Relaxed structures: Fd-3m MgCu2(110) on Pm-3m BaSnO3(100)

3 cells of MgCu2(110) on 6 of BaSnO3(100), with [1-1-2] along [010]; the film is strained by +2.9% and −3.0% in the plane and +0.5% along its normal. The learned potential PET-MAD placed the film on the substrate, for up to three pairs of terminations. DFT then relaxed up to 6 Å on each side of the interface, with the rest of the substrate held and the rest of the film rigid, and the same atoms of each slab alone.

The interface (30 Ba, 60 Cu, 30 Mg, 90 O and 30 Sn atoms), relaxed in r2SCAN+rVV10:
240
Lattice="8.2465 0 0 0 12.3698 0 0 0 44.8" pbc="T T F"
O 2.059 2.06 6.723
O 6.182 2.06 6.723
O 2.059 6.183 6.723
O 6.182 6.183 6.723
O 2.059 10.307 6.723
O 6.182 10.307 6.723
Ba 0.001 -0.001 6.847
Ba 4.125 -0.001 6.847
Ba 0.001 4.122 6.847
Ba 4.125 4.122 6.847
Ba 0.001 8.245 6.847
Ba 4.125 8.245 6.847
O 0 2.06 8.784
Sn 2.061 2.059 8.762
O 4.123 2.06 8.784
Sn 6.184 2.059 8.762
O 2.062 4.122 8.784
O 6.185 4.122 8.784
O 0 6.183 8.784
Sn 2.061 6.183 8.762
O 4.123 6.183 8.784
Sn 6.184 6.183 8.762
O 2.062 8.245 8.784
O 6.185 8.245 8.784
O 0 10.306 8.784
Sn 2.061 10.306 8.762
O 4.123 10.306 8.784
Sn 6.184 10.306 8.762
O 2.062 12.368 8.784
O 6.185 12.368 8.784
O 2.061 2.062 10.833
O 6.184 2.062 10.833
O 2.061 6.185 10.833
O 6.184 6.185 10.833
O 2.061 10.309 10.833
O 6.184 10.309 10.833
Ba 4.121 4.12 10.862
Ba 8.244 4.12 10.862
Ba 4.121 8.244 10.862
Ba 8.244 8.244 10.862
Ba 4.121 12.367 10.862
Ba 8.244 12.367 10.862
O 2.062 0 12.896
O 6.185 0 12.896
O 0 2.062 12.896
Sn 2.062 2.062 12.896
O 4.123 2.062 12.896
Sn 6.185 2.062 12.896
O 2.062 4.123 12.896
O 6.185 4.123 12.896
O 0 6.185 12.896
Sn 2.062 6.185 12.896
O 4.123 6.185 12.896
Sn 6.185 6.185 12.896
O 2.062 8.246 12.896
O 6.185 8.246 12.896
O 0 10.308 12.896
Sn 2.062 10.308 12.896
O 4.123 10.308 12.896
Sn 6.185 10.308 12.896
Ba 0 0 14.958
Ba 4.123 0 14.958
O 2.062 2.062 14.958
O 6.185 2.062 14.958
Ba 0 4.123 14.958
Ba 4.123 4.123 14.958
O 2.062 6.185 14.958
O 6.185 6.185 14.958
Ba 0 8.246 14.958
Ba 4.123 8.246 14.958
O 2.062 10.308 14.958
O 6.185 10.308 14.958
O 2.062 0 17.02
O 6.185 0 17.02
O 0 2.062 17.02
Sn 2.062 2.062 17.02
O 4.123 2.062 17.02
Sn 6.185 2.062 17.02
O 2.062 4.123 17.02
O 6.185 4.123 17.02
O 0 6.185 17.02
Sn 2.062 6.185 17.02
O 4.123 6.185 17.02
Sn 6.185 6.185 17.02
O 2.062 8.246 17.02
O 6.185 8.246 17.02
O 0 10.308 17.02
Sn 2.062 10.308 17.02
O 4.123 10.308 17.02
Sn 6.185 10.308 17.02
Ba 0 0 19.081
Ba 4.123 0 19.081
O 2.062 2.062 19.081
O 6.185 2.062 19.081
Ba 0 4.123 19.081
Ba 4.123 4.123 19.081
O 2.062 6.185 19.081
O 6.185 6.185 19.081
Ba 0 8.246 19.081
Ba 4.123 8.246 19.081
O 2.062 10.308 19.081
O 6.185 10.308 19.081
O 6.205 0.005 21.141
Sn 2.031 2.056 21.148
Sn 6.176 2.062 21.133
O 8.226 2.101 21.07
O 2.11 4.121 21.142
O 6.138 4.126 21.142
O 0.021 6.146 21.069
Sn 2.072 6.185 21.132
Sn 6.217 6.191 21.148
O 2.043 8.242 21.141
O 4.124 10.309 21.071
O 4.103 2.017 21.166
O 4.145 6.231 21.166
O 6.217 8.253 21.169
O 0.001 10.309 21.206
Sn 2.07 10.303 21.169
Sn 6.178 10.315 21.169
O 2.031 12.364 21.17
Ba 4.125 4.124 23.08
Ba 8.201 0.02 23.162
O 1.827 2.052 23.217
O 6.244 2.061 23.205
Ba 0.001 4.123 23.165
O 2.004 6.187 23.203
O 6.422 6.196 23.216
Ba 0.047 8.229 23.161
Ba 4.155 8.252 23.151
Ba 4.095 12.367 23.152
O 2.245 10.252 23.263
O 6.006 10.366 23.263
O 0.003 10.31 24.804
O 3.986 2.234 24.862
O 4.263 6.015 24.862
Sn 5.958 2.155 25.249
Sn 2.29 6.094 25.245
Sn 1.938 2.035 25.309
Sn 6.313 6.213 25.307
O 5.818 8.257 25.304
O 2.436 12.36 25.307
O 1.637 4.114 25.36
O 6.615 4.136 25.358
Sn 1.978 10.339 25.394
Sn 6.276 10.279 25.395
O 5.854 0.023 25.548
O 8.09 1.605 25.461
O 0.163 6.645 25.462
O 2.4 8.225 25.547
O 4.127 10.308 25.748
Mg 4.124 8.501 26.634
Mg 4.133 12.114 26.638
Mg 7.261 0.484 27.007
Mg 0.998 7.764 27.009
Mg 6.832 3.846 27.34
Mg 1.437 4.405 27.344
Cu 0.008 10.31 27.349
Cu 6.719 8.267 27.497
Cu 1.542 12.355 27.497
Cu 4.133 4.126 27.612
Cu 2.908 2.053 27.681
Cu 5.358 6.2 27.683
Cu 5.159 1.996 28.204
Cu 3.108 6.255 28.209
Cu 2.097 10.217 28.371
Cu 6.166 10.405 28.37
Cu 0.732 2.062 28.501
Cu 7.533 6.19 28.503
Cu 5.534 0.009 29.625
Cu 2.73 8.244 29.626
Cu 4.132 10.312 29.625
Mg 2.874 0.426 29.72
Cu 6.939 2.043 29.721
Cu 0.009 4.126 29.659
Cu 1.327 6.209 29.721
Mg 5.39 7.827 29.721
Mg 0.004 8.755 29.688
Mg 0.013 11.868 29.687
Mg 2.752 3.613 29.836
Mg 5.514 4.638 29.835
Cu 0.716 2.074 30.944
Cu 4.825 2.056 30.851
Cu 3.441 6.196 30.852
Cu 7.55 6.178 30.945
Cu 2.079 10.299 30.876
Cu 6.186 10.324 30.875
Cu 1.382 0.003 32.133
Mg 6.888 0.531 32.134
Cu 2.759 2.063 32.135
Mg 6.873 3.598 32.133
Cu 4.131 4.126 32.133
Mg 1.391 4.654 32.134
Cu 5.508 6.187 32.135
Mg 1.376 7.721 32.133
Cu 6.88 8.25 32.133
Mg 4.14 8.777 32.134
Cu 0.01 10.31 32.135
Mg 4.125 11.844 32.133
Cu 0.692 2.067 33.347
Cu 4.824 2.063 33.348
Cu 3.441 6.19 33.347
Cu 7.573 6.186 33.348
Cu 2.075 10.31 33.348
Cu 6.19 10.313 33.347
Cu 5.506 0.004 34.565
Mg 2.762 0.533 34.556
Cu 6.882 2.065 34.568
Mg 2.753 3.593 34.555
Cu 0.009 4.127 34.565
Mg 5.511 4.657 34.556
Cu 1.385 6.189 34.568
Mg 5.502 7.716 34.555
Cu 2.757 8.25 34.565
Mg 0.013 8.78 34.556
Cu 4.133 10.312 34.568
Mg 0.004 11.84 34.555
Cu 0.706 2.071 35.782
Cu 4.812 2.061 35.783
Cu 3.454 6.195 35.782
Cu 7.561 6.184 35.783
Cu 2.063 10.307 35.783
Cu 6.203 10.318 35.782
Cu 1.383 0.004 36.993
Mg 6.92 0.482 37.048
Cu 2.759 2.065 37.037
Mg 6.84 3.646 37.049
Cu 4.132 4.127 36.993
Mg 1.422 4.605 37.048
Cu 5.508 6.188 37.037
Mg 1.343 7.77 37.049
Cu 6.881 8.251 36.993
Mg 4.171 8.728 37.048
Cu 0.01 10.311 37.037
Mg 4.092 11.893 37.049
Cu 4.953 2.018 38.115
Cu 0.558 2.112 38.112
Cu 7.702 6.141 38.115
Cu 3.307 6.236 38.112
Cu 2.204 10.265 38.115
Cu 6.055 10.359 38.112

The strained slab of Fd-3m MgCu2(110) alone (60 Cu and 30 Mg atoms), relaxed in r2SCAN+rVV10:
90
Lattice="8.2465 0 0 0 12.3698 0 0 0 24" pbc="T T F"
Mg 6.958 0.481 6.581
Cu 2.76 2.067 6.603
Mg 6.809 3.653 6.581
Mg 1.461 4.604 6.582
Cu 5.51 6.19 6.602
Mg 1.311 7.776 6.582
Mg 4.21 8.727 6.582
Cu 0.012 10.313 6.602
Mg 4.06 11.899 6.581
Cu 1.386 0.006 6.71
Cu 4.135 4.129 6.71
Cu 6.884 8.252 6.71
Cu 4.88 2.004 7.625
Cu 0.639 2.13 7.623
Cu 7.63 6.127 7.624
Cu 3.389 6.253 7.624
Cu 2.132 10.251 7.625
Cu 6.138 10.376 7.624
Cu 5.51 0.005 8.969
Mg 2.762 0.545 9.008
Cu 6.884 2.066 8.962
Mg 2.759 3.585 9.008
Cu 0.012 4.128 8.97
Mg 5.511 4.669 9.008
Cu 1.387 6.189 8.962
Mg 5.508 7.709 9.008
Cu 2.761 8.251 8.97
Mg 0.013 8.793 9.008
Cu 4.135 10.313 8.962
Mg 0.01 11.832 9.008
Cu 0.703 2.062 10.154
Cu 4.82 2.07 10.154
Cu 3.451 6.185 10.154
Cu 7.569 6.193 10.154
Cu 2.071 10.316 10.154
Cu 6.2 10.309 10.154
Cu 1.385 0.004 11.4
Mg 6.892 0.532 11.401
Cu 2.762 2.064 11.402
Mg 6.876 3.599 11.4
Cu 4.134 4.127 11.4
Mg 1.394 4.655 11.401
Cu 5.511 6.188 11.402
Mg 1.379 7.722 11.4
Cu 6.883 8.251 11.4
Mg 4.143 8.779 11.401
Cu 0.013 10.311 11.402
Mg 4.128 11.845 11.4
Cu 0.695 2.068 12.614
Cu 4.827 2.064 12.615
Cu 3.444 6.191 12.614
Cu 7.576 6.188 12.615
Cu 2.078 10.311 12.615
Cu 6.193 10.315 12.614
Cu 5.509 0.005 13.832
Mg 2.765 0.535 13.823
Cu 6.885 2.067 13.835
Mg 2.756 3.594 13.822
Cu 0.012 4.128 13.832
Mg 5.514 4.658 13.823
Cu 1.388 6.19 13.835
Mg 5.505 7.717 13.822
Cu 2.76 8.251 13.832
Mg 0.016 8.781 13.823
Cu 4.136 10.313 13.835
Mg 0.007 11.841 13.822
Cu 0.709 2.072 15.049
Cu 4.815 2.062 15.05
Cu 3.457 6.196 15.049
Cu 7.564 6.185 15.05
Cu 2.066 10.308 15.05
Cu 6.206 10.319 15.049
Cu 1.386 0.005 16.26
Mg 6.923 0.483 16.315
Cu 2.762 2.066 16.304
Mg 6.843 3.647 16.316
Cu 4.135 4.128 16.26
Mg 1.425 4.606 16.315
Cu 5.511 6.189 16.304
Mg 1.346 7.771 16.316
Cu 6.884 8.252 16.26
Mg 4.174 8.729 16.315
Cu 0.013 10.312 16.304
Mg 4.095 11.894 16.316
Cu 4.956 2.019 17.382
Cu 0.561 2.113 17.379
Cu 7.705 6.143 17.382
Cu 3.309 6.237 17.379
Cu 2.207 10.266 17.382
Cu 6.058 10.36 17.379

The interface (30 Ba, 60 Cu, 30 Mg, 90 O and 30 Sn atoms), relaxed in r2SCAN+rVV10:
240
Lattice="8.2465 0 0 0 12.3698 0 0 0 44.8" pbc="T T F"
O 2.059 2.06 6.827
O 6.182 2.06 6.827
O 2.059 6.183 6.827
O 6.182 6.183 6.827
O 2.059 10.307 6.827
O 6.182 10.307 6.827
Ba 0.001 -0.001 6.951
Ba 4.125 -0.001 6.951
Ba 0.001 4.122 6.951
Ba 4.125 4.122 6.951
Ba 0.001 8.245 6.951
Ba 4.125 8.245 6.951
O 0 2.06 8.887
Sn 2.061 2.059 8.866
O 4.123 2.06 8.887
Sn 6.184 2.059 8.866
O 2.062 4.122 8.888
O 6.185 4.122 8.888
O 0 6.183 8.887
Sn 2.061 6.183 8.866
O 4.123 6.183 8.887
Sn 6.184 6.183 8.866
O 2.062 8.245 8.888
O 6.185 8.245 8.888
O 0 10.306 8.887
Sn 2.061 10.306 8.866
O 4.123 10.306 8.887
Sn 6.184 10.306 8.866
O 2.062 12.368 8.888
O 6.185 12.368 8.888
O 2.061 2.062 10.937
O 6.184 2.062 10.937
O 2.061 6.185 10.937
O 6.184 6.185 10.937
O 2.061 10.309 10.937
O 6.184 10.309 10.937
Ba 4.121 4.12 10.966
Ba 8.244 4.12 10.966
Ba 4.121 8.244 10.966
Ba 8.244 8.244 10.966
Ba 4.121 12.367 10.966
Ba 8.244 12.367 10.966
O 2.062 0 13
O 6.185 0 13
O 0 2.062 13
Sn 2.062 2.062 13
O 4.123 2.062 13
Sn 6.185 2.062 13
O 2.062 4.123 13
O 6.185 4.123 13
O 0 6.185 13
Sn 2.062 6.185 13
O 4.123 6.185 13
Sn 6.185 6.185 13
O 2.062 8.246 13
O 6.185 8.246 13
O 0 10.308 13
Sn 2.062 10.308 13
O 4.123 10.308 13
Sn 6.185 10.308 13
Ba 0 0 15.062
Ba 4.123 0 15.062
O 2.062 2.062 15.062
O 6.185 2.062 15.062
Ba 0 4.123 15.062
Ba 4.123 4.123 15.062
O 2.062 6.185 15.062
O 6.185 6.185 15.062
Ba 0 8.246 15.062
Ba 4.123 8.246 15.062
O 2.062 10.308 15.062
O 6.185 10.308 15.062
O 2.062 0 17.123
O 6.185 0 17.123
O 0 2.062 17.123
Sn 2.062 2.062 17.123
O 4.123 2.062 17.123
Sn 6.185 2.062 17.123
O 2.062 4.123 17.123
O 6.185 4.123 17.123
O 0 6.185 17.123
Sn 2.062 6.185 17.123
O 4.123 6.185 17.123
Sn 6.185 6.185 17.123
O 2.062 8.246 17.123
O 6.185 8.246 17.123
O 0 10.308 17.123
Sn 2.062 10.308 17.123
O 4.123 10.308 17.123
Sn 6.185 10.308 17.123
Ba 0 0 19.185
Ba 4.123 0 19.185
O 2.062 2.062 19.185
O 6.185 2.062 19.185
Ba 0 4.123 19.185
Ba 4.123 4.123 19.185
O 2.062 6.185 19.185
O 6.185 6.185 19.185
Ba 0 8.246 19.185
Ba 4.123 8.246 19.185
O 2.062 10.308 19.185
O 6.185 10.308 19.185
O 2.069 0.005 21.161
Sn 2.073 2.053 21.25
O 4.125 2.098 21.193
Sn 6.174 6.201 21.241
O 6.161 8.253 21.195
Sn 2.054 10.33 21.236
Sn 6.197 10.298 21.235
O 8.244 10.281 21.209
Sn 6.171 2.087 21.278
O 8.243 2.076 21.343
O 2.046 4.105 21.309
O 6.201 4.15 21.31
Sn 2.053 6.164 21.284
O 4.114 6.176 21.305
O 8.238 6.226 21.283
O 2.042 8.251 21.282
O 4.133 10.312 21.305
O 6.196 12.368 21.273
Ba 4.182 0.033 23.22
Ba 8.232 0.012 23.186
Ba 0.038 8.25 23.241
Ba 4.03 8.284 23.194
O 2.259 1.83 23.341
Ba 8.241 4.154 23.336
O 6.185 6.372 23.322
O 6.345 10.238 23.336
O 1.972 10.444 23.313
O 5.97 2.044 23.387
Ba 4.108 4.086 23.38
O 2.032 6.148 23.416
O 0.017 2.079 24.877
O 2.055 8.291 25.084
O 2.162 3.983 25.248
O 6.243 4.328 25.188
Sn 6.032 6.326 25.334
O 5.567 8.355 25.323
O 4.116 10.791 25.29
O 6.635 12.252 25.315
Sn 1.934 1.991 25.387
Sn 6.054 10.331 25.366
Sn 6.322 1.954 25.516
Sn 2.12 10.271 25.457
Sn 2.042 6.282 25.631
O 3.895 1.608 25.882
O 4.129 6.139 25.996
O 7.718 6.77 26.265
O 7.596 9.993 26.619
O 1.45 0.535 26.804
Cu 3.596 12.248 27.028
Cu 6.285 4.067 27.138
Cu 4.784 8.314 27.125
Cu 0.578 8.357 27.097
Cu 7.681 12.323 27.132
Cu 2.036 4.052 27.209
Mg 4.221 2.388 27.851
Mg 4.151 5.705 28.06
Mg 7.086 6.61 28.236
Cu 6.879 2.034 28.345
Mg 1.467 10.963 28.266
Cu 1.49 6.234 28.354
Cu 2.717 8.363 28.358
Mg 6.877 9.815 28.448
Cu 4.166 10.322 28.44
Cu 5.585 12.317 28.397
Mg 1.333 1.605 28.468
Cu 0.044 4.101 28.536
Cu 3.493 0.053 29.509
Cu 2.205 4.123 29.511
Cu 6.114 4.152 29.477
Cu 4.852 8.202 29.48
Cu 0.691 8.266 29.54
Cu 7.62 0.012 29.572
Mg 5.48 1.603 30.716
Cu 5.545 6.199 30.736
Mg 2.83 6.695 30.73
Cu 1.433 0.005 30.774
Cu 2.781 2.082 30.77
Mg 0.004 2.601 30.843
Cu 4.164 4.148 30.837
Mg 0.05 5.699 30.8
Cu 6.895 8.267 30.772
Mg 2.755 9.808 30.786
Cu 0.045 10.329 30.777
Mg 5.542 10.858 30.831
Cu 3.487 0.028 31.988
Cu 7.604 0.021 32.015
Cu 2.083 4.131 31.986
Cu 6.243 4.153 31.971
Cu 0.722 8.262 31.996
Cu 4.828 8.258 31.969
Cu 5.532 0.017 33.216
Mg 1.4 1.552 33.214
Cu 6.905 2.08 33.214
Mg 4.164 2.608 33.215
Cu 0.035 4.141 33.216
Mg 4.149 5.675 33.214
Cu 1.407 6.204 33.214
Mg 6.913 6.731 33.215
Cu 2.784 8.264 33.216
Mg 6.898 9.798 33.214
Cu 4.156 10.327 33.214
Mg 1.415 10.855 33.215
Cu 3.465 0.016 34.446
Cu 7.599 0.021 34.445
Cu 2.102 4.144 34.445
Cu 6.214 4.14 34.446
Cu 0.716 8.263 34.446
Cu 4.85 8.267 34.445
Mg 5.539 1.522 35.583
Cu 2.781 2.08 35.633
Mg 0.025 2.636 35.583
Mg 0.041 5.645 35.583
Cu 5.53 6.204 35.633
Mg 2.773 6.759 35.583
Mg 2.79 9.769 35.583
Cu 0.033 10.327 35.633
Mg 5.522 10.882 35.583
Cu 1.408 0.018 35.656
Cu 4.157 4.141 35.656
Cu 6.906 8.265 35.656
Cu 3.416 0.092 36.975
Cu 2.146 4.069 36.972
Cu 6.165 4.216 36.975
Cu 4.895 8.193 36.972
Cu 0.667 8.339 36.975
Cu 7.644 12.316 36.972
Cu 6.905 2.082 37.86
Cu 1.407 6.205 37.86
Cu 4.156 10.328 37.86
Cu 5.531 0.019 37.999
Mg 1.326 1.6 37.979
Mg 4.233 2.561 37.978
Cu 0.034 4.142 37.999
Mg 4.075 5.723 37.979
Mg 6.981 6.684 37.978
Cu 2.782 8.265 37.999
Mg 6.824 9.846 37.979
Mg 1.484 10.807 37.978

The strained slab of Fd-3m MgCu2(110) alone (60 Cu and 30 Mg atoms), relaxed in r2SCAN+rVV10:
90
Lattice="8.2465 0 0 0 12.3698 0 0 0 24" pbc="T T F"
Cu 3.333 0.069 6.61
Cu 2.233 4.117 6.61
Cu 6.083 4.192 6.61
Cu 4.983 8.241 6.61
Cu 0.585 8.315 6.61
Cu 7.732 12.364 6.61
Cu 5.533 0.031 7.66
Mg 1.369 1.624 7.654
Cu 6.907 2.093 7.723
Mg 4.198 2.563 7.654
Cu 0.035 4.155 7.662
Mg 4.118 5.747 7.653
Cu 1.409 6.216 7.723
Mg 6.947 6.686 7.655
Cu 2.784 8.278 7.66
Mg 6.867 9.87 7.654
Cu 4.158 10.34 7.723
Mg 1.45 10.809 7.654
Cu 3.477 0.036 8.931
Cu 7.59 0.027 8.931
Cu 2.093 4.151 8.931
Cu 6.225 4.159 8.931
Cu 0.728 8.283 8.931
Cu 4.841 8.274 8.931
Cu 1.41 0.032 10.172
Mg 5.52 1.571 10.169
Cu 2.784 2.094 10.165
Mg 0.049 2.616 10.169
Cu 4.159 4.155 10.172
Mg 0.022 5.694 10.17
Cu 5.533 6.217 10.165
Mg 2.798 6.739 10.169
Cu 6.908 8.278 10.172
Mg 2.771 9.817 10.169
Cu 0.036 10.34 10.165
Mg 5.547 10.862 10.169
Cu 3.482 0.032 11.367
Cu 7.585 0.032 11.366
Cu 2.087 4.155 11.366
Cu 6.231 4.155 11.367
Cu 0.733 8.279 11.367
Cu 4.836 8.278 11.366
Cu 5.535 0.031 12.599
Mg 1.402 1.565 12.598
Cu 6.907 2.094 12.597
Mg 4.166 2.622 12.598
Cu 0.037 4.154 12.599
Mg 4.151 5.688 12.598
Cu 1.409 6.217 12.597
Mg 6.915 6.745 12.598
Cu 2.786 8.277 12.599
Mg 6.9 9.811 12.598
Cu 4.158 10.34 12.597
Mg 1.417 10.868 12.598
Cu 3.467 0.03 13.829
Cu 7.601 0.034 13.829
Cu 2.104 4.157 13.829
Cu 6.216 4.153 13.829
Cu 0.718 8.276 13.829
Cu 4.853 8.281 13.829
Cu 1.411 0.032 15.039
Mg 5.541 1.535 14.967
Cu 2.784 2.094 15.016
Mg 0.027 2.649 14.967
Cu 4.159 4.155 15.039
Mg 0.043 5.659 14.967
Cu 5.532 6.217 15.016
Mg 2.776 6.772 14.967
Cu 6.908 8.278 15.039
Mg 2.792 9.782 14.967
Cu 0.035 10.34 15.016
Mg 5.524 10.895 14.967
Cu 3.418 0.106 16.358
Cu 2.148 4.083 16.355
Cu 6.167 4.229 16.358
Cu 4.897 8.206 16.355
Cu 0.669 8.352 16.358
Cu 7.646 12.329 16.355
Cu 6.907 2.095 17.243
Cu 1.41 6.218 17.243
Cu 4.158 10.342 17.243
Cu 5.533 0.032 17.383
Mg 1.328 1.613 17.362
Mg 4.235 2.574 17.361
Cu 0.036 4.155 17.383
Mg 4.077 5.736 17.362
Mg 6.984 6.697 17.361
Cu 2.784 8.279 17.383
Mg 6.826 9.859 17.362
Mg 1.486 10.82 17.361

The interface (30 Ba, 60 Cu, 30 Mg, 90 O and 30 Sn atoms), relaxed in r2SCAN+rVV10:
240
Lattice="8.2465 0 0 0 12.3698 0 0 0 46.08" pbc="T T F"
O 2.059 2.06 6.921
O 6.182 2.06 6.921
O 2.059 6.183 6.921
O 6.182 6.183 6.921
O 2.059 10.307 6.921
O 6.182 10.307 6.921
Ba 0.001 -0.001 7.046
Ba 4.125 -0.001 7.046
Ba 0.001 4.122 7.046
Ba 4.125 4.122 7.046
Ba 0.001 8.245 7.046
Ba 4.125 8.245 7.046
O 0 2.06 8.982
Sn 2.061 2.059 8.96
O 4.123 2.06 8.982
Sn 6.184 2.059 8.96
O 2.062 4.122 8.982
O 6.185 4.122 8.982
O 0 6.183 8.982
Sn 2.061 6.183 8.96
O 4.123 6.183 8.982
Sn 6.184 6.183 8.96
O 2.062 8.245 8.982
O 6.185 8.245 8.982
O 0 10.306 8.982
Sn 2.061 10.306 8.96
O 4.123 10.306 8.982
Sn 6.184 10.306 8.96
O 2.062 12.368 8.982
O 6.185 12.368 8.982
O 2.061 2.062 11.031
O 6.184 2.062 11.031
O 2.061 6.185 11.031
O 6.184 6.185 11.031
O 2.061 10.309 11.031
O 6.184 10.309 11.031
Ba 4.121 4.12 11.06
Ba 8.244 4.12 11.06
Ba 4.121 8.244 11.06
Ba 8.244 8.244 11.06
Ba 4.121 12.367 11.06
Ba 8.244 12.367 11.06
O 2.062 0 13.094
O 6.185 0 13.094
O 0 2.062 13.094
Sn 2.062 2.062 13.094
O 4.123 2.062 13.094
Sn 6.185 2.062 13.094
O 2.062 4.123 13.094
O 6.185 4.123 13.094
O 0 6.185 13.094
Sn 2.062 6.185 13.094
O 4.123 6.185 13.094
Sn 6.185 6.185 13.094
O 2.062 8.246 13.094
O 6.185 8.246 13.094
O 0 10.308 13.094
Sn 2.062 10.308 13.094
O 4.123 10.308 13.094
Sn 6.185 10.308 13.094
Ba 0 0 15.156
Ba 4.123 0 15.156
O 2.062 2.062 15.156
O 6.185 2.062 15.156
Ba 0 4.123 15.156
Ba 4.123 4.123 15.156
O 2.062 6.185 15.156
O 6.185 6.185 15.156
Ba 0 8.246 15.156
Ba 4.123 8.246 15.156
O 2.062 10.308 15.156
O 6.185 10.308 15.156
O 2.062 0 17.218
O 6.185 0 17.218
O 0 2.062 17.218
Sn 2.062 2.062 17.218
O 4.123 2.062 17.218
Sn 6.185 2.062 17.218
O 2.062 4.123 17.218
O 6.185 4.123 17.218
O 0 6.185 17.218
Sn 2.062 6.185 17.218
O 4.123 6.185 17.218
Sn 6.185 6.185 17.218
O 2.062 8.246 17.218
O 6.185 8.246 17.218
O 0 10.308 17.218
Sn 2.062 10.308 17.218
O 4.123 10.308 17.218
Sn 6.185 10.308 17.218
Ba 0 0 19.279
Ba 4.123 0 19.279
O 2.062 2.062 19.279
O 6.185 2.062 19.279
Ba 0 4.123 19.279
Ba 4.123 4.123 19.279
O 2.062 6.185 19.279
O 6.185 6.185 19.279
Ba 0 8.246 19.279
Ba 4.123 8.246 19.279
O 2.062 10.308 19.279
O 6.185 10.308 19.279
O 6.172 4.127 21.221
Sn 2.082 2.041 21.333
O 4.133 2.023 21.302
Sn 6.196 2.094 21.35
Sn 6.191 6.162 21.32
O 8.242 6.191 21.298
Sn 2.044 10.309 21.339
O 2.03 12.367 21.285
O 6.213 0.011 21.39
O 0.026 2.068 21.435
O 2.066 4.105 21.39
Sn 2.038 6.202 21.365
O 4.111 6.187 21.408
O 6.162 8.222 21.384
O 2.068 8.263 21.384
O 4.116 10.328 21.361
Sn 6.178 10.29 21.361
O 8.23 10.273 21.374
Ba 4.059 4.153 23.3
Ba 8.207 12.347 23.333
Ba 4.14 12.352 23.273
O 6.141 2.31 23.42
Ba 0.107 4.132 23.413
O 6.321 5.968 23.383
O 1.899 6.169 23.436
Ba 4.109 8.229 23.388
O 2.036 10.49 23.438
O 2.292 1.912 23.467
Ba 8.176 8.215 23.454
O 6.148 10.28 23.467
O 6.056 0.16 25.065
O 4.112 6.052 25.108
O 2.068 8.304 25.128
O 0.152 1.741 25.339
O 2.093 4.035 25.31
Sn 6.069 6.172 25.393
O 6.134 8.15 25.38
Sn 2.163 2.032 25.521
Sn 6.36 2.062 25.539
Sn 1.938 10.251 25.507
Sn 2.07 6.297 25.595
Sn 6.053 10.571 25.604
O 8.105 6.073 25.695
O 8.165 10.502 25.825
O 2.502 12.311 25.866
Cu 0.354 0.714 27.106
O 3.57 2.524 27.051
Cu 2.856 4.417 27.202
Cu 5.777 8.595 27.245
O 5.981 5.293 27.257
O 2.029 10.017 27.566
Mg 7.818 6.179 27.697
Mg 2.916 11.744 27.824
Mg 5.297 3.382 27.918
Mg 0.024 10.243 27.952
Cu 2.227 6.495 28.35
Cu 3.551 8.756 28.314
Cu 6.501 0.416 28.382
Cu 5.332 10.679 28.391
Mg 4.853 6.305 28.479
Cu 7.856 2.428 28.591
Mg 2.488 2.096 28.668
Cu 1.018 4.354 28.725
Cu 0.418 0.288 29.446
Cu 3.141 4.58 29.646
Cu 1.598 8.46 29.626
Cu 5.683 8.601 29.583
Cu 4.5 0.307 29.653
Cu 7.177 4.431 29.745
Mg 6.565 11.189 30.745
Cu 2.373 0.383 30.796
Mg 6.383 1.957 30.795
Mg 0.865 6.123 30.783
Cu 6.421 6.586 30.836
Cu 7.779 8.678 30.755
Mg 3.693 10.237 30.766
Cu 0.983 10.675 30.827
Cu 3.737 2.461 30.928
Cu 5.112 4.524 30.869
Mg 3.652 7.161 30.896
Mg 0.952 2.966 30.983
Cu 0.265 0.414 31.981
Cu 5.75 8.674 32.031
Cu 4.407 0.401 32.092
Cu 3.019 4.545 32.067
Cu 7.135 4.575 32.138
Cu 1.611 8.669 32.059
Cu 6.459 0.41 33.292
Mg 2.326 1.945 33.291
Cu 7.831 2.473 33.291
Mg 5.09 3.001 33.291
Cu 0.961 4.534 33.292
Mg 5.075 6.068 33.291
Cu 2.333 6.597 33.291
Mg 7.839 7.124 33.291
Cu 3.71 8.657 33.292
Mg 7.824 10.191 33.291
Cu 5.082 10.72 33.291
Mg 2.341 11.248 33.291
Cu 0.286 0.404 34.492
Cu 4.399 0.407 34.526
Cu 3.035 4.527 34.492
Cu 7.148 4.53 34.526
Cu 1.651 8.653 34.526
Cu 5.784 8.65 34.492
Cu 2.345 0.412 35.731
Mg 6.444 1.94 35.703
Cu 3.714 2.463 35.721
Mg 0.952 3.015 35.69
Cu 5.093 4.535 35.731
Mg 0.946 6.063 35.703
Cu 6.463 6.586 35.721
Mg 3.701 7.138 35.69
Cu 7.842 8.659 35.731
Mg 3.695 10.186 35.703
Cu 0.966 10.71 35.721
Mg 6.45 11.261 35.69
Cu 0.261 0.392 36.906
Cu 3.01 4.515 36.906
Cu 5.759 8.638 36.906
Cu 4.361 0.45 37.041
Cu 7.11 4.574 37.041
Cu 1.612 8.697 37.041
Cu 6.438 0.413 38.141
Cu 7.837 2.461 38.051
Cu 0.94 4.537 38.141
Cu 2.339 6.584 38.051
Cu 3.689 8.66 38.141
Cu 5.088 10.707 38.051
Mg 2.293 2.011 38.171
Mg 5.155 2.992 38.154
Mg 5.042 6.134 38.171
Mg 7.904 7.116 38.154
Mg 7.791 10.257 38.171
Mg 2.406 11.239 38.154
Cu 0.38 0.369 39.223
Cu 3.129 4.493 39.223
Cu 5.878 8.616 39.223
